Relaxed structures from a DFT study of the aqueous cleavage of the Ge-Ge bond of GeH2(OH)-GeH3 (a cluster model of germanium) by HF2⁻; 3 further explicit waters

They can include metastable forms and fragments. Learned potentials proposed many of the starting structures.

The reactants' complex (2 F, 2 Ge, 13 H and 4 O atoms, charge -1, singlet), relaxed in B3LYP-D4 in a continuum of water:
21
pbc="F F F"
O 0.11 -0.439 0.851
Ge -1.056 -1.815 1.193
Ge -2.785 -1.761 -0.521
F -0.952 1.97 0.866
F 0.532 3.416 -0.1
O 2.735 0.324 1.395
O 1.072 -0.432 -1.708
O 2.55 1.843 -1.018
H -0.331 0.451 0.882
H -1.589 -1.608 2.627
H -0.141 -3.051 1.13
H -2.133 -1.835 -1.915
H -3.586 -0.448 -0.416
H -3.751 -2.95 -0.355
H -0.199 2.716 0.374
H 1.824 -0.038 1.316
H 2.806 0.897 0.602
H 0.314 -0.311 -2.299
H 0.681 -0.478 -0.799
H 2.048 1.084 -1.391
H 1.851 2.464 -0.715

The products' complex (2 F, 2 Ge, 13 H and 4 O atoms, charge -1, singlet), relaxed in B3LYP-D4 in a continuum of water:
21
pbc="F F F"
O -0.071 -1.344 0.629
Ge 1.408 -1.405 -0.43
Ge -0.189 2.424 0.344
F 0.257 -1.978 -1.886
F 2.528 -0.83 1.077
O 0.95 -0.154 3.093
O -2.639 -0.764 -0.222
O -1.621 -0.366 -2.862
H 0.129 -0.964 1.508
H 1.776 -0.132 -1.195
H 2.153 -2.74 -0.478
H 1.27 2.132 0.731
H -1.132 1.842 1.411
H -0.497 1.793 -1.023
H -0.396 3.948 0.261
H 1.684 -0.3 2.451
H 0.733 0.786 3.009
H -2.459 -0.567 -1.165
H -1.741 -0.971 0.128
H -0.883 -0.942 -2.547
H -1.258 0.533 -2.832

An intermediate (2 F, 2 Ge, 13 H and 4 O atoms, charge -1, singlet), relaxed in B3LYP-D4 in a continuum of water:
21
pbc="F F F"
O 1.354 0.721 -0.577
Ge 0.387 1.946 1.188
Ge -1.728 0.847 0.696
F -0.223 3.005 2.635
F 1.467 -1.781 0.024
O -0.225 -2.275 -1.859
O 0.711 -1.795 2.515
O -0.363 0.316 -2.739
H 0.771 0.71 -1.372
H 0.844 3.129 0.324
H 1.475 1.216 1.986
H -1.536 -0.658 0.446
H -2.361 1.475 -0.564
H -2.702 1.04 1.877
H 0.677 -0.859 2.762
H 0.197 -2.879 -2.488
H 0.447 -2.144 -1.125
H 1.432 -0.246 -0.322
H 0.994 -1.787 1.559
H -0.386 -0.643 -2.49
H -1.23 0.662 -2.476

An intermediate (2 F, 2 Ge, 13 H and 4 O atoms, charge -1, singlet), relaxed in B3LYP-D4 in a continuum of water:
21
pbc="F F F"
O 2.585 -1.805 0.181
Ge 0.9 -0.836 0.659
Ge -0.636 -2.325 -0.498
F -0.811 0.356 1.195
F 3.031 -1.951 -2.141
O -1.047 3.554 -0.834
O -0.028 2.819 1.7
O -2.261 1.008 -0.912
H 2.593 -2.702 0.551
H 1.414 0.435 -0.028
H 1.124 -0.974 2.171
H 0.025 -3.7 -0.732
H -1.93 -2.53 0.314
H -1.017 -1.734 -1.872
H 2.826 -1.899 -1.089
H -0.654 3.421 0.057
H -1.503 2.699 -0.997
H -0.332 1.882 1.576
H -0.559 3.16 2.435
H -1.736 0.722 -0.12
H -1.983 0.403 -1.617

An intermediate (2 F, 2 Ge, 13 H and 4 O atoms, charge -1, singlet), relaxed in B3LYP-D4 in a continuum of water:
21
pbc="F F F"
O -0.676 1.795 0.644
Ge -0.579 2.209 -1.095
Ge -0.469 -1.488 -2.04
F -0.348 3.997 -1.073
F -0.62 -1.981 2.338
O 1.756 -1.458 1.017
O 1.777 1.22 1.57
O -1.909 -0.618 0.858
H 0.228 1.62 1.031
H -1.954 2.008 -1.717
H 0.693 1.678 -1.748
H 1.094 -1.643 -1.69
H -0.202 -0.703 -3.406
H -0.575 -2.929 -2.726
H -1.53 0.3 0.893
H 1.51 -1.529 0.074
H 0.948 -1.732 1.5
H 1.825 0.244 1.396
H 1.871 1.31 2.531
H -1.203 -1.38 1.704
H -1.636 -0.92 -0.06
